Relaxed structures: P-6m2 TaN(10-11) on C2/c ZrMo2O8(001)

8 cells of TaN(10-11) on 2 of ZrMo2O8(001), with [10-1-2] along [010]; the film is strained by +2.3% and −2.1% in the plane and +0.1% along its normal. The learned potential PET-MAD placed the film on the substrate, for up to three pairs of terminations. DFT then relaxed up to 6 Å on each side of the interface, with the rest of the substrate held and the rest of the film rigid, and the same atoms of each slab alone.

The interface (24 Mo, 56 N, 96 O, 56 Ta and 12 Zr atoms), relaxed in r2SCAN+rVV10:
244
Lattice="-4.4336 6.481 0 -9.4739 -6.481 0 0 0 44.8" pbc="T T F"
O -9.433 0.001 6.878
O -2.479 0.001 6.878
O -9.348 -5.004 7.047
O -6.828 1.477 7.047
O -7.903 -2.4 7.664
O -5.383 4.081 7.664
O -10.571 -2.638 7.83
O -12.391 -0.728 7.849
O -5.437 -0.728 7.849
O -8.051 3.843 7.83
Mo -9.189 -3.576 8.146
Zr -7.484 -0.339 8.114
Zr -0.531 -0.339 8.114
Mo -10.7 -0.066 8.125
Mo -3.746 -0.066 8.125
Mo -6.668 2.905 8.146
O -11.105 1.538 8.503
O -4.151 1.538 8.503
O -9.337 -0.54 9.317
O -2.384 -0.54 9.317
O -9.823 -5.156 9.364
O -7.303 1.325 9.364
O -9.028 -3.113 10.098
O -7.055 -1.191 10.136
O -6.508 3.368 10.098
O -4.535 5.29 10.136
O -5.496 -3.438 10.733
O -2.976 3.043 10.733
O -11.223 -1.02 10.924
O -4.269 -1.019 10.924
Mo -9.787 -4.66 11.255
Mo -5.784 -1.879 11.291
Zr -9.119 -1.351 11.286
Zr -2.165 -1.351 11.286
Mo -7.267 1.822 11.255
Mo -3.264 4.602 11.291
O -8.637 0.741 11.552
O -1.683 0.741 11.552
O -8.481 -5.537 11.853
O -5.96 0.944 11.853
O -9.962 -3.148 12.341
O -7.441 3.333 12.341
O -7.47 -1.929 12.454
O -4.949 4.552 12.454
O -12.239 -2.04 13.229
O -5.286 -2.04 13.229
O -9.747 -0.821 13.342
O -2.794 -0.821 13.342
O -11.22 1.522 13.892
O -4.266 1.522 13.892
O -8.529 1.754 14.163
O -1.575 1.754 14.163
Zr -10.587 -2.677 14.419
Mo -6.989 -2.117 14.37
Zr -8.066 3.804 14.419
Mo -4.469 4.364 14.37
Mo -9.892 0.654 14.468
Mo -2.939 0.654 14.468
O -8.508 -2.989 14.675
O -5.988 3.492 14.675
O -7.318 -0.565 14.946
O -4.797 5.916 14.946
O -5.667 -2.787 15.496
O -3.147 3.694 15.496
O -10.582 -0.906 15.609
O -3.628 -0.906 15.609
O -9.893 1.17 16.384
O -2.94 1.17 16.384
O -10.375 -3.43 16.497
O -7.855 3.051 16.497
O -8.724 -5.652 17.046
O -6.204 0.829 17.046
O -7.533 -3.228 17.318
O -5.013 3.253 17.318
Mo -10.583 -0.39 17.524
Mo -3.629 -0.39 17.524
Mo -9.052 -4.1 17.622
Zr -5.455 -3.54 17.573
Mo -6.532 2.381 17.622
Zr -2.935 2.941 17.573
O -11.946 -1.49 17.829
O -4.992 -1.49 17.829
O -9.256 -1.258 18.1
O -2.302 -1.258 18.1
O -10.728 1.085 18.65
O -3.774 1.085 18.65
O -10.756 -4.177 18.763
O -8.236 2.304 18.763
O -8.572 -4.288 19.538
O -6.052 2.193 19.538
O -6.08 -3.069 19.651
O -3.56 3.412 19.651
O -5.051 5.822 20.138
O -7.762 -0.656 20.156
O -5.075 -0.407 20.267
O -11.847 -0.408 20.418
Zr -4.381 1.606 20.649
Mo -10.246 -4.25 20.708
Mo -6.389 -1.496 20.676
Zr -11.376 1.662 20.692
Mo -7.705 2.307 20.691
Mo -3.725 4.947 20.7
O -2.28 1.391 21.138
O -7.948 3.901 21.133
O -10.504 -2.669 21.242
O -9.027 1.414 21.764
O -4.623 3.384 21.785
O -9.095 -5.02 21.906
O -7.164 -3.09 21.865
O -6.484 1.586 21.973
O -4.137 0.652 22.435
O -6.251 -0.969 22.496
O -13.099 -1.116 22.588
O -11.277 0.854 22.648
O -8.909 -1.193 23.244
Mo -9.575 0.418 23.346
O -1.749 -0.932 23.354
Mo -4.984 4.148 23.541
Mo -7.132 -2.276 23.689
Mo -2.7 0.627 23.736
Zr -5.686 0.866 23.717
Zr -12.945 0.536 23.863
O -8.21 -3.929 24.389
O -0.995 1.335 24.443
O -4.007 2.349 24.354
O -5.706 -2.93 24.476
O -4.162 -0.497 24.526
O -6.61 -0.663 24.789
O -8.648 1.322 24.845
O -6.345 2.834 24.769
O -11.003 -0.058 24.917
O -3.839 4.975 24.942
Ta -4.758 3.436 26.164
Ta -8.45 -3.571 26.305
Ta -6.196 -1.98 26.339
Ta -11.89 -1.267 26.393
Ta -3.733 -0.411 26.382
Ta -9.578 0.401 26.433
Ta -1.447 1.176 26.364
Ta -7.27 2.033 26.373
N -8.74 -5.863 26.674
N -9.782 -1.809 26.745
N -1.663 -1 26.734
N -2.667 3.035 26.742
N -6.409 -4.226 26.798
N -4.014 -2.633 26.774
N -5.073 1.382 26.758
N -7.518 -0.113 26.93
Ta -4.627 5.849 28.239
Ta -10.684 -3.05 28.275
Ta -8.34 -1.408 28.313
Ta -5.976 0.214 28.297
Ta -11.757 1.023 28.272
Ta -3.592 1.822 28.28
Ta -9.377 2.65 28.29
Ta -6.971 4.247 28.269
N -8.565 -3.617 28.602
N -6.203 -1.975 28.591
N -11.967 -1.198 28.571
N -3.822 -0.385 28.617
N -9.629 0.45 28.618
N -1.449 1.24 28.594
N -7.233 2.072 28.596
N -4.847 3.656 28.572
Ta -9.459 -4.858 30.183
Ta -7.095 -3.229 30.194
Ta -4.72 -1.604 30.191
Ta -10.504 -0.8 30.19
Ta -2.347 0.005 30.186
Ta -8.133 0.832 30.2
Ta -5.753 2.446 30.184
Ta -3.389 4.057 30.176
N -10.732 -2.994 30.5
N -8.369 -1.37 30.512
N -5.996 0.251 30.509
N -11.771 1.056 30.501
N -3.623 1.867 30.498
N -9.398 2.682 30.508
N -7.022 4.299 30.499
N -4.656 5.912 30.489
Ta -9.254 -2.613 32.09
Ta -6.886 -0.992 32.09
Ta -12.655 -0.182 32.09
Ta -4.517 0.628 32.09
Ta -10.287 1.438 32.09
Ta -2.149 2.248 32.09
Ta -7.918 3.058 32.09
Ta -5.55 4.678 32.09
N -9.489 -4.807 32.407
N -7.121 -3.186 32.407
N -4.752 -1.566 32.407
N -10.522 -0.756 32.407
N -2.384 0.054 32.407
N -8.153 0.864 32.407
N -5.785 2.484 32.407
N -3.416 4.105 32.407
Ta -8.013 -4.424 33.991
Ta -5.645 -2.804 33.991
Ta -11.414 -1.993 33.991
Ta -3.276 -1.183 33.991
Ta -9.046 -0.373 33.991
Ta -0.908 0.437 33.991
Ta -6.677 1.247 33.991
Ta -4.309 2.867 33.991
N -9.291 -2.554 34.275
N -6.922 -0.934 34.275
N -12.692 -0.123 34.275
N -4.554 0.687 34.275
N -10.323 1.497 34.275
N -2.186 2.307 34.275
N -7.955 3.117 34.275
N -5.587 4.737 34.275
Ta -10.178 -3.798 35.893
Ta -7.809 -2.178 35.893
Ta -5.441 -0.557 35.893
Ta -11.21 0.253 35.893
Ta -3.072 1.063 35.893
Ta -8.842 1.873 35.893
Ta -6.473 3.493 35.893
Ta -4.105 5.113 35.893
N -8.044 -4.374 36.191
N -5.676 -2.753 36.191
N -11.445 -1.943 36.191
N -3.307 -1.133 36.191
N -9.077 -0.323 36.191
N -0.939 0.487 36.191
N -6.708 1.297 36.191
N -4.34 2.917 36.191
Ta -8.893 -5.668 37.764
Ta -6.524 -4.047 37.764
Ta -4.156 -2.427 37.764
Ta -9.925 -1.617 37.764
Ta -1.787 -0.807 37.764
Ta -7.557 0.003 37.764
Ta -5.189 1.624 37.764
Ta -2.82 3.244 37.764
N -10.255 -3.678 38.003
N -7.887 -2.058 38.003
N -5.518 -0.438 38.003
N -11.288 0.372 38.003
N -3.15 1.182 38.003
N -8.919 1.993 38.003
N -6.551 3.613 38.003
N -4.182 5.233 38.003

The strained slab of P-6m2 TaN(10-11) alone (56 N and 56 Ta atoms), relaxed in r2SCAN+rVV10:
112
Lattice="-4.4336 6.481 0 -9.4739 -6.481 0 0 0 25.6" pbc="T T F"
Ta -8.562 -3.594 6.977
Ta -6.193 -1.973 6.977
Ta -11.962 -1.163 6.977
Ta -3.824 -0.353 6.977
Ta -9.594 0.457 6.977
Ta -1.456 1.267 6.977
Ta -7.225 2.077 6.977
Ta -4.857 3.698 6.977
N -8.78 -5.816 7.315
N -6.411 -4.196 7.316
N -4.042 -2.576 7.315
N -9.812 -1.766 7.316
N -1.674 -0.956 7.316
N -7.444 -0.146 7.315
N -5.075 1.475 7.316
N -2.707 3.095 7.316
Ta -10.722 -2.976 8.847
Ta -8.354 -1.356 8.847
Ta -5.985 0.264 8.847
Ta -11.755 1.075 8.847
Ta -3.617 1.885 8.847
Ta -9.386 2.695 8.847
Ta -7.018 4.315 8.847
Ta -4.649 5.935 8.847
N -8.587 -3.557 9.131
N -6.218 -1.936 9.131
N -11.988 -1.126 9.131
N -3.85 -0.316 9.131
N -9.619 0.494 9.131
N -1.481 1.304 9.131
N -7.251 2.114 9.131
N -4.882 3.734 9.131
Ta -9.487 -4.782 10.754
Ta -7.118 -3.162 10.754
Ta -4.75 -1.542 10.754
Ta -10.519 -0.731 10.754
Ta -2.381 0.079 10.754
Ta -8.151 0.889 10.754
Ta -5.782 2.509 10.754
Ta -3.414 4.129 10.754
N -10.756 -2.927 11.062
N -8.387 -1.307 11.062
N -6.019 0.313 11.062
N -11.788 1.123 11.062
N -3.651 1.934 11.062
N -9.42 2.744 11.062
N -7.051 4.364 11.062
N -4.683 5.984 11.062
Ta -9.279 -2.546 12.654
Ta -6.911 -0.925 12.654
Ta -12.68 -0.115 12.654
Ta -4.542 0.695 12.654
Ta -10.312 1.505 12.654
Ta -2.174 2.315 12.654
Ta -7.943 3.125 12.654
Ta -5.575 4.745 12.654
N -9.514 -4.74 12.97
N -7.146 -3.119 12.97
N -4.777 -1.499 12.97
N -10.546 -0.689 12.97
N -2.409 0.121 12.97
N -8.178 0.931 12.97
N -5.809 2.551 12.97
N -3.441 4.172 12.97
Ta -8.038 -4.357 14.554
Ta -5.669 -2.737 14.554
Ta -11.439 -1.926 14.554
Ta -3.301 -1.116 14.554
Ta -9.07 -0.306 14.554
Ta -0.932 0.504 14.554
Ta -6.702 1.314 14.554
Ta -4.333 2.934 14.554
N -9.316 -2.487 14.838
N -6.947 -0.867 14.838
N -12.717 -0.056 14.838
N -4.579 0.754 14.838
N -10.348 1.564 14.838
N -2.21 2.374 14.838
N -7.98 3.184 14.838
N -5.611 4.804 14.838
Ta -10.202 -3.731 16.456
Ta -7.834 -2.111 16.456
Ta -5.465 -0.49 16.456
Ta -11.235 0.32 16.456
Ta -3.097 1.13 16.456
Ta -8.866 1.94 16.456
Ta -6.498 3.56 16.456
Ta -4.129 5.18 16.456
N -8.069 -4.307 16.755
N -5.701 -2.686 16.755
N -11.47 -1.876 16.755
N -3.332 -1.066 16.755
N -9.102 -0.256 16.755
N -0.964 0.554 16.755
N -6.733 1.364 16.755
N -4.365 2.985 16.755
Ta -8.918 -5.6 18.328
Ta -6.549 -3.98 18.328
Ta -4.181 -2.36 18.328
Ta -9.95 -1.55 18.328
Ta -1.812 -0.74 18.328
Ta -7.582 0.07 18.328
Ta -5.213 1.691 18.328
Ta -2.845 3.311 18.328
N -10.28 -3.611 18.567
N -7.911 -1.991 18.567
N -5.543 -0.371 18.567
N -11.312 0.439 18.567
N -3.174 1.249 18.567
N -8.944 2.06 18.567
N -6.576 3.68 18.567
N -4.207 5.3 18.567
